Relaxed structures: Fm-3m NaF(100) on I4/mcm KInTe2(211)

8 cells of NaF(100) on 1 of KInTe2(211), with [01-3] along [1-1-1]; the film is strained by −1.0% and −2.4% in the plane and +0.8% along its normal. The learned potential PET-MAD placed the film on the substrate, for up to three pairs of terminations. DFT then relaxed up to 6 Å on each side of the interface, with the rest of the substrate held and the rest of the film rigid, and the same atoms of each slab alone.

The interface (64 F, 14 In, 14 K, 64 Na and 28 Te atoms), relaxed in r2SCAN+rVV10:
184
Lattice="7.1144 0 0 -1.4415 11.2276 0 0 0 53.76" pbc="T T F"
K 5.352 10.792 6.537
Te 2.963 4.546 6.701
In 5.613 5.2 7.108
Te -0.33 7.585 7.092
Te 1.68 11.004 7.127
Te 6.735 2.767 7.867
In 3.936 2.298 8.086
K 3.248 7.966 8.149
K 1.35 5.335 9.824
In 0.706 10.856 9.804
Te 5.024 10.507 10.089
Te 4.937 5.758 10.563
Te 3.04 2.124 10.755
Te 1.574 8.619 11.27
K 6.618 2.618 11.52
In 5.898 8.231 11.52
In 4.007 5.592 13.226
K 3.286 11.206 13.226
Te 1.216 5.205 13.477
Te 1.17 0.464 13.978
Te 4.952 8.081 14.182
Te 4.907 3.34 14.682
In 2.116 2.953 14.933
K 1.395 8.567 14.933
In 0.225 0.314 16.639
K -0.496 5.928 16.639
Te 3.107 11.154 16.89
Te 3.061 6.413 17.39
Te 1.17 2.803 17.595
Te -0.317 9.289 18.095
K 4.727 3.288 18.346
In 4.007 8.902 18.346
K 2.837 0.649 20.052
In 2.116 6.263 20.052
Te -0.675 5.876 20.302
Te 6.394 1.135 20.803
Te 3.061 8.752 21.007
Te 3.015 4.011 21.508
In 0.225 3.623 21.759
K -0.496 9.237 21.759
In 5.448 0.984 23.465
K 4.727 6.598 23.465
Te 2.657 0.597 23.715
Te 1.173 7.09 24.209
Te 6.415 3.46 24.407
Te 4.869 9.92 24.918
K 2.932 3.874 25.146
In 2.075 9.579 25.186
K 0.916 1.27 26.795
In 0.242 6.92 26.865
Te 4.587 6.484 27.266
Te 4.536 1.681 27.815
Te 1.107 9.422 27.857
Te 1.243 4.61 28.12
In 5.626 4.086 28.272
K 4.572 9.714 28.532
F 5.39 4.214 30.538
Na 3.16 3.46 30.942
F 5.341 11.115 30.925
Na 6.041 2.008 30.985
Na 4.659 6.353 30.952
Na 1.824 7.69 30.97
F 3.983 8.495 30.952
Na 1.827 0.667 31.084
F 1.033 2.737 31.137
Na 0.474 4.911 31.107
F -0.32 6.981 31.133
F 2.604 5.608 31.212
Na -0.96 9.068 31.218
F 1.097 9.796 31.248
Na 3.149 10.561 31.198
F 3.919 1.41 31.286
F 1.793 0.66 33.434
F 6.075 2.088 33.362
Na 1.111 2.773 33.393
F 3.247 3.497 33.4
Na 5.355 4.178 33.417
F 0.364 4.87 33.396
Na 2.531 5.591 33.418
F 4.684 6.282 33.352
Na -0.306 6.989 33.408
F 1.818 7.693 33.408
Na 3.933 8.378 33.371
F -1.058 9.097 33.444
F 3.242 10.495 33.448
Na 5.353 11.211 33.4
Na 3.93 1.385 33.468
Na 1.097 9.791 33.47
Na 1.811 0.671 35.726
F 3.95 1.375 35.733
Na 6.085 2.076 35.705
F 1.101 2.779 35.712
Na 3.231 3.481 35.715
F 5.366 4.18 35.71
Na 0.388 4.881 35.711
F 2.523 5.584 35.716
Na 4.657 6.288 35.7
F -0.325 6.986 35.715
Na 1.807 7.688 35.716
F 3.938 8.383 35.711
Na -1.05 9.092 35.723
F 1.09 9.794 35.739
Na 3.229 10.49 35.728
F 5.354 11.203 35.719
F 1.817 0.67 38.022
Na 3.95 1.372 38.022
F 6.083 2.074 38.022
Na 1.102 2.776 38.022
F 3.235 3.477 38.022
Na 5.368 4.179 38.022
F 0.387 4.881 38.022
Na 2.52 5.582 38.022
F 4.653 6.284 38.022
Na -0.328 6.986 38.022
F 1.805 7.688 38.022
Na 3.938 8.389 38.022
F -1.043 9.091 38.022
Na 1.09 9.793 38.022
F 3.223 10.495 38.022
Na 5.356 11.196 38.022
Na 1.817 0.67 40.313
F 3.95 1.372 40.313
Na 6.083 2.074 40.313
F 1.102 2.776 40.313
Na 3.235 3.477 40.313
F 5.368 4.179 40.313
Na 0.387 4.881 40.313
F 2.52 5.582 40.313
Na 4.653 6.284 40.313
F -0.328 6.986 40.313
Na 1.805 7.688 40.313
F 3.938 8.389 40.313
Na -1.043 9.091 40.313
F 1.09 9.793 40.313
Na 3.223 10.495 40.313
F 5.356 11.196 40.313
F 1.817 0.67 42.605
Na 3.95 1.372 42.605
F 6.083 2.074 42.605
Na 1.102 2.776 42.605
F 3.235 3.477 42.605
Na 5.368 4.179 42.605
F 0.387 4.881 42.605
Na 2.52 5.582 42.605
F 4.653 6.284 42.605
Na -0.328 6.986 42.605
F 1.805 7.688 42.605
Na 3.938 8.389 42.605
F -1.043 9.091 42.605
Na 1.09 9.793 42.605
F 3.223 10.495 42.605
Na 5.356 11.196 42.605
Na 1.822 0.674 44.913
F 3.956 1.376 44.905
Na 6.088 2.078 44.913
F 1.108 2.78 44.905
Na 3.24 3.481 44.913
F 5.375 4.183 44.905
Na 0.392 4.884 44.913
F 2.526 5.587 44.905
Na 4.659 6.288 44.913
F -0.322 6.99 44.905
Na 1.811 7.691 44.913
F 3.945 8.394 44.905
Na -1.038 9.095 44.913
F 1.097 9.797 44.905
Na 3.229 10.498 44.913
F 5.363 11.2 44.905
F 1.817 0.669 47.237
Na 3.949 1.37 47.199
F 6.083 2.073 47.237
Na 1.101 2.774 47.199
F 3.235 3.476 47.237
Na 5.367 4.177 47.199
F 0.387 4.88 47.237
Na 2.519 5.581 47.199
F 4.653 6.283 47.237
Na -0.329 6.984 47.199
F 1.805 7.686 47.237
Na 3.938 8.387 47.199
F -1.043 9.09 47.237
Na 1.09 9.791 47.199
F 3.224 10.493 47.237
Na 5.356 11.194 47.199

The strained slab of Fm-3m NaF(100) alone (64 F and 64 Na atoms), relaxed in r2SCAN+rVV10:
128
Lattice="7.1144 0 0 -1.4415 11.2276 0 0 0 30.24" pbc="T T F"
Na 1.814 0.663 7.076
F 3.947 1.365 7.06
Na 6.08 2.066 7.076
F 1.099 2.768 7.059
Na 3.232 3.471 7.074
F 5.365 4.172 7.059
Na 0.384 4.873 7.076
F 2.517 5.575 7.059
Na 4.649 6.277 7.076
F -0.331 6.979 7.06
Na 1.802 7.68 7.074
F 3.935 8.382 7.06
Na -1.046 9.084 7.076
F 1.087 9.786 7.059
Na 3.22 10.487 7.076
F 5.354 11.189 7.06
F 1.814 0.664 9.375
Na 3.948 1.365 9.372
F 6.081 2.067 9.375
Na 1.099 2.768 9.371
F 3.232 3.471 9.374
Na 5.366 4.172 9.37
F 0.384 4.874 9.375
Na 2.518 5.575 9.369
F 4.651 6.278 9.375
Na -0.331 6.979 9.373
F 1.802 7.681 9.374
Na 3.936 8.382 9.371
F -1.046 9.085 9.375
Na 1.087 9.786 9.367
F 3.221 10.488 9.375
Na 5.354 11.19 9.373
Na 1.814 0.664 11.679
F 3.948 1.366 11.678
Na 6.081 2.068 11.679
F 1.1 2.77 11.678
Na 3.232 3.471 11.678
F 5.366 4.173 11.678
Na 0.385 4.875 11.678
F 2.518 5.577 11.678
Na 4.65 6.278 11.68
F -0.33 6.98 11.679
Na 1.802 7.682 11.678
F 3.936 8.384 11.678
Na -1.045 9.086 11.678
F 1.088 9.787 11.678
Na 3.22 10.489 11.679
F 5.354 11.191 11.679
F 1.816 0.665 13.982
Na 3.949 1.367 13.982
F 6.082 2.069 13.982
Na 1.101 2.77 13.982
F 3.234 3.472 13.982
Na 5.367 4.174 13.982
F 0.386 4.876 13.982
Na 2.519 5.577 13.982
F 4.652 6.279 13.982
Na -0.329 6.981 13.982
F 1.804 7.683 13.982
Na 3.937 8.384 13.982
F -1.044 9.086 13.982
Na 1.089 9.788 13.982
F 3.222 10.489 13.982
Na 5.355 11.191 13.982
Na 1.816 0.665 16.273
F 3.949 1.367 16.273
Na 6.082 2.069 16.273
F 1.101 2.77 16.273
Na 3.234 3.472 16.273
F 5.367 4.174 16.273
Na 0.386 4.876 16.273
F 2.519 5.577 16.273
Na 4.652 6.279 16.273
F -0.329 6.981 16.273
Na 1.804 7.683 16.273
F 3.937 8.384 16.273
Na -1.044 9.086 16.273
F 1.089 9.788 16.273
Na 3.222 10.489 16.273
F 5.355 11.191 16.273
F 1.816 0.665 18.565
Na 3.949 1.367 18.565
F 6.082 2.069 18.565
Na 1.101 2.77 18.565
F 3.234 3.472 18.565
Na 5.367 4.174 18.565
F 0.386 4.876 18.565
Na 2.519 5.577 18.565
F 4.652 6.279 18.565
Na -0.329 6.981 18.565
F 1.804 7.683 18.565
Na 3.937 8.384 18.565
F -1.044 9.086 18.565
Na 1.089 9.788 18.565
F 3.222 10.489 18.565
Na 5.355 11.191 18.565
Na 1.821 0.669 20.872
F 3.955 1.371 20.865
Na 6.088 2.072 20.872
F 1.107 2.775 20.865
Na 3.239 3.476 20.872
F 5.374 4.178 20.865
Na 0.391 4.879 20.872
F 2.525 5.582 20.865
Na 4.658 6.283 20.872
F -0.323 6.985 20.865
Na 1.81 7.686 20.872
F 3.944 8.388 20.865
Na -1.038 9.089 20.872
F 1.096 9.792 20.865
Na 3.228 10.493 20.872
F 5.362 11.195 20.865
F 1.816 0.664 23.197
Na 3.948 1.365 23.159
F 6.082 2.068 23.197
Na 1.1 2.769 23.159
F 3.234 3.471 23.197
Na 5.367 4.172 23.159
F 0.386 4.874 23.197
Na 2.518 5.575 23.159
F 4.652 6.278 23.197
Na -0.33 6.979 23.159
F 1.804 7.681 23.197
Na 3.937 8.382 23.159
F -1.044 9.085 23.197
Na 1.089 9.786 23.159
F 3.223 10.488 23.197
Na 5.355 11.189 23.159
